Relaxed crystal structures

TeSO5 (P-1), relaxed in r2SCAN+rVV10:
{"group": "P-1", "cell": {"a": 8.175, "b": 8.328, "c": 11.792, "alpha": 82.3, "beta": 71.02, "gamma": 81.26}, "sites": [["Te", "2i", 0.0516, 0.2233, 0.2242], ["Te", "2i", 0.0714, 0.8195, 0.1577], ["Te", "2i", 0.4039, 0.2533, 0.3458], ["Te", "2i", 0.4321, 0.6904, 0.2626], ["S", "2i", 0.1869, 0.3448, 0.601], ["S", "2i", 0.2234, 0.8304, 0.5237], ["S", "2i", 0.2468, 0.388, 0.9565], ["S", "2i", 0.3087, 0.8962, 0.8799], ["O", "2i", 0.0293, 0.8614, 0.5887], ["O", "2i", 0.0819, 0.4856, 0.6545], ["O", "2i", 0.1108, 0.1892, 0.6717], ["O", "2i", 0.1246, 0.9221, 0.8781], ["O", "2i", 0.1403, -0.0041, 0.2154], ["O", "2i", 0.1725, 0.3394, 0.4757], ["O", "2i", 0.1711, 0.5264, 0.0252], ["O", "2i", 0.1991, 0.2313, 0.0376], ["O", "2i", 0.2009, 0.3832, 0.8478], ["O", "2i", 0.2284, 0.6719, 0.2203], ["O", "2i", 0.2583, 0.2749, 0.2438], ["O", "2i", 0.2417, 0.7012, 0.4413], ["O", "2i", 0.2905, 0.9751, 0.4521], ["O", "2i", 0.304, 0.878, 0.0087], ["O", "2i", 0.3024, 0.769, 0.6184], ["O", "2i", 0.3727, 0.3243, 0.5869], ["O", "2i", 0.3914, 0.7377, 0.8286], ["O", "2i", 0.4085, 0.0259, 0.8118], ["O", "2i", 0.446, 0.3749, 0.917], ["O", "2i", 0.4547, 0.4713, 0.3196]]}

ReAsTeO7 (Pc), relaxed in r2SCAN+rVV10:
{"group": "Pn", "cell": {"a": 8.242, "b": 7.962, "c": 4.839, "beta": 92.03}, "sites": [["Te", "2a", 0.2035, 0.1596, 0], ["As", "2a", 0.7908, 0.123, 0.0004], ["Re", "2a", 0.9948, 0.467, 0.4359], ["O", "2a", -0.0026, 0.1059, 0.1496], ["O", "2a", 0.3016, 0.0859, 0.3427], ["O", "2a", 0.7071, 0.0583, 0.3193], ["O", "2a", 0.1611, 0.4329, 0.2304], ["O", "2a", 0.8207, 0.4475, 0.2337], ["O", "2a", 0.998, 0.6685, 0.5638], ["O", "2a", 0.9956, 0.3161, 0.6966]]}

Te2S3O13 (C2), relaxed in r2SCAN+rVV10:
{"group": "C2", "cell": {"a": 10.726, "b": 7.327, "c": 7.311, "beta": 115.37}, "sites": [["Te", "4c", 0.1182, 0, 0.2495], ["S", "4c", 0.1339, 0.7068, 0.9078], ["S", "2b", 0, 0.2403, 0.5], ["O", "2a", 0, 0.1096, 0], ["O", "4c", 0.189, 0.8542, 0.0684], ["O", "4c", 0.0171, 0.7729, 0.2387], ["O", "4c", 0.1212, 0.5358, -0.0124], ["O", "4c", 0.2117, 0.7162, 0.7868], ["O", "4c", 0.9583, 0.1121, 0.3181], ["O", "4c", 0.1201, 0.342, 0.5171]]}

TeSO5 (P212121), relaxed in r2SCAN+rVV10:
{"group": "P2_12_12_1", "cell": {"a": 10.355, "b": 7.208, "c": 4.917}, "sites": [["Te", "4a", 0.3696, 0.0623, 0.6448], ["S", "4a", 0.11, 0.3461, 0.8638], ["O", "4a", 0.2727, 1.0822, 0.318], ["O", "4a", 0.2498, 0.3238, 0.8593], ["O", "4a", 0.0515, 0.177, 0.027], ["O", "4a", 0.0645, 0.5073, 0.0108], ["O", "4a", 0.0568, 0.3321, 0.5884]]}

WTeO5 (P21), relaxed in r2SCAN+rVV10:
{"group": "P2_1", "cell": {"a": 5.366, "b": 5.113, "c": 7.355, "beta": 90.86}, "sites": [["Te", "2a", 0.2289, 0, 0.0114], ["W", "2a", 0.2547, 0.1003, 0.5121], ["O", "2a", 0.0922, 0.3424, 0.948], ["O", "2a", 0.2485, 0.1526, 0.2558], ["O", "2a", 0.2222, 0.9406, 0.7416], ["O", "2a", 0.0472, 0.3632, 0.5523], ["O", "2a", 0.5454, 0.2636, 0.5546]]}
